Relaxed surfaces of BaBr2O6 (Fdd2)

Miller indices refer to the conventional cell with roughly a = 12.1 Å, b = 13.7 Å, c = 7.9 Å. A slab's termination, or an adsorbate's site, needn't be the most stable one. Unless it was free, the lattice is the bulk crystal's, which may come from another functional.

A (010) slab (4 Ba, 8 Br and 24 O atoms), relaxed in r2SCAN:
36
Lattice="7.2492 0 0 -2.9996 6.5995 0 0 0 29.2251" pbc="T T F"
O 1.541 0.72 7.879
O 6.256 0.544 8.674
O 1.924 4.281 8.797
Br 0.431 1.361 8.917
Br 3.353 4.285 9.634
Ba 3.707 0.074 9.655
O 3.644 2.709 10.04
O 1.001 0.782 10.374
O 2.911 5.024 11.062
O -0.694 5.148 11.4
O 4.559 0.65 12.165
O -0.425 2.712 12.28
Br -0.137 4.272 12.703
Ba 0.037 0.101 12.847
Br 3.939 1.861 13.147
O 2.39 1.396 13.445
O -1.314 4.604 13.833
O 4.755 1.58 14.561
O 3.255 4.879 14.664
O 0.186 1.304 15.392
O 0.89 4.696 15.781
Br 2.439 5.16 16.078
Ba -1.463 3.401 16.378
Br 1.363 0.973 16.522
O -1.925 6.012 16.945
O 3.059 3.95 17.06
O 0.806 1.848 17.825
O 4.411 1.724 18.163
O -0.499 4.082 18.851
O 2.144 6.009 19.185
Br 4.853 0.985 19.591
Ba 2.208 3.374 19.571
Br -1.069 4.661 20.308
O 3.424 0.981 20.428
O 4.756 3.843 20.551
O 0.041 4.019 21.346

A (110) slab (6 Ba, 12 Br and 36 O atoms), relaxed in r2SCAN:
54
Lattice="7.8494 0 0 0 9.1461 0 0 0 32.6753" pbc="T T F"
O 5.62 1.436 9.276
Br 5.778 3.075 9.413
O 4.267 3.736 9.369
Br 3.445 7.836 9.76
O 2.424 6.605 10.173
O 4.946 7.283 10.26
O 3.136 9.057 10.83
O 6.213 3.278 11.019
Ba 5.717 0.419 11.884
Ba 3.895 4.977 11.866
O 0.001 8.041 12.468
O 3.844 2.135 12.812
O 1.691 6.163 13.249
O 4.7 7.295 13.247
Br 1.385 7.796 13.328
O 5.803 4.518 13.731
O 6.913 2.113 13.788
Br 7.259 3.741 13.809
O 2.747 3.926 14.258
Br 3.46 2.425 14.406
O 2.218 1.398 14.732
Br 5.346 7.383 14.787
O 0.892 7.921 14.919
O 5.684 9.008 14.903
O 7.696 3.95 15.397
O 4.061 7.148 15.787
Ba 0.013 1.023 16.338
Ba 1.878 5.596 16.338
O 4.061 4.044 16.888
O 7.696 7.242 17.278
O 5.684 2.184 17.772
O 0.892 3.271 17.756
O 2.218 0.647 17.943
Br 5.346 3.809 17.889
Br 3.46 8.767 18.27
O 2.747 7.266 18.418
O 5.803 6.674 18.944
Br 7.259 7.451 18.867
O 6.913 9.079 18.887
Br 1.385 3.395 19.347
O 4.7 3.897 19.428
O 1.691 5.029 19.427
O 3.844 9.057 19.863
O 0.001 3.15 20.207
Ba 5.717 1.627 20.791
Ba 3.895 6.215 20.809
O 6.213 7.913 21.656
O 3.136 2.134 21.845
O 4.946 3.909 22.416
O 2.424 4.587 22.502
Br 3.445 3.356 22.915
O 4.267 7.456 23.306
Br 5.778 8.117 23.263
O 5.62 0.609 23.4

A (100) slab (4 Ba, 8 Br and 24 O atoms), relaxed in r2SCAN:
36
Lattice="7.8681 0 0 -3.9527 6.8031 0 0 0 28.0103" pbc="T T F"
O 4.488 1.838 8.11
Br 3.916 0.462 8.762
O -2.029 4.88 9.011
O -0.505 2.712 9.32
Ba 0.038 0.088 9.725
O 1.185 6.703 9.77
O 2.741 0.917 9.875
Br -1.677 3.634 10.055
O 3.393 4.573 10.903
O -0.864 4.371 11.298
Br 2.393 3.609 11.801
O 1.163 0.531 12.13
O 6.492 0.793 12.184
Ba -0.073 6.705 12.43
O 3.418 2.674 12.711
O 1.766 4.626 12.962
Br -0.095 0.591 13.23
O 0.087 2.054 13.945
O -1.889 5.456 14.065
Br -2.071 3.993 14.781
O 3.743 1.224 15.048
O 1.442 6.076 15.3
Ba 1.903 3.304 15.58
O 4.515 4.194 15.826
O -0.813 3.932 15.881
Br 4.37 0.208 16.209
O 1.113 0.97 16.712
O 5.37 1.172 17.108
Br 0.3 0.233 17.955
O 0.764 4.319 18.136
O 3.161 3.302 18.24
Ba -1.938 3.49 18.285
O -2.481 6.114 18.691
O -0.053 1.479 18.999
Br 1.94 3.863 19.248
O 2.512 5.239 19.9

A (111) slab (4 Ba, 8 Br and 24 O atoms), relaxed in r2SCAN with the first 16 atoms held:
36
Lattice="7.2492 0 0 -2.1248 7.5757 0 0 0 29.3453" pbc="T T F"
O 3.054 6.804 11.928
O 3.083 0.395 12.989
O 2.037 4.187 12.98
Br 2.406 7.29 13.384
O 5.508 1.009 13.745
O -1.587 5.967 13.841
O 0.763 2.075 13.872
Br 2.031 3.099 14.217
O 1.41 3.945 15.505
Br 5.656 5.672 15.462
O 5.034 4.137 15.598
O 4.388 6.578 16.051
Ba 6.397 1.812 16.245
O 1.583 0.737 16.821
O 1.883 7.339 16.808
O 3.679 2.293 17.077
O 3.606 1.444 8.151
Br 3.414 1.099 9.72
O 0.722 7.098 9.82
O 2.027 1.94 10.21
Ba 1.732 4.641 10.465
O 4.297 3.768 10.708
O -0.551 2.729 10.997
O -0.868 5.259 11.164
Br 5.649 3.839 11.649
Ba 0.589 0.275 11.899
Br 3.038 0.843 17.596
Ba 3.115 5.009 17.953
O 5.949 4.07 18.099
O 6.014 0.534 18.592
O 1.029 3.204 18.851
O 0.552 5.742 18.977
Br -0.164 4.281 19.297
Br 7.017 0.101 19.875
O 4.602 6.025 19.956
O 6.375 0.79 21.191
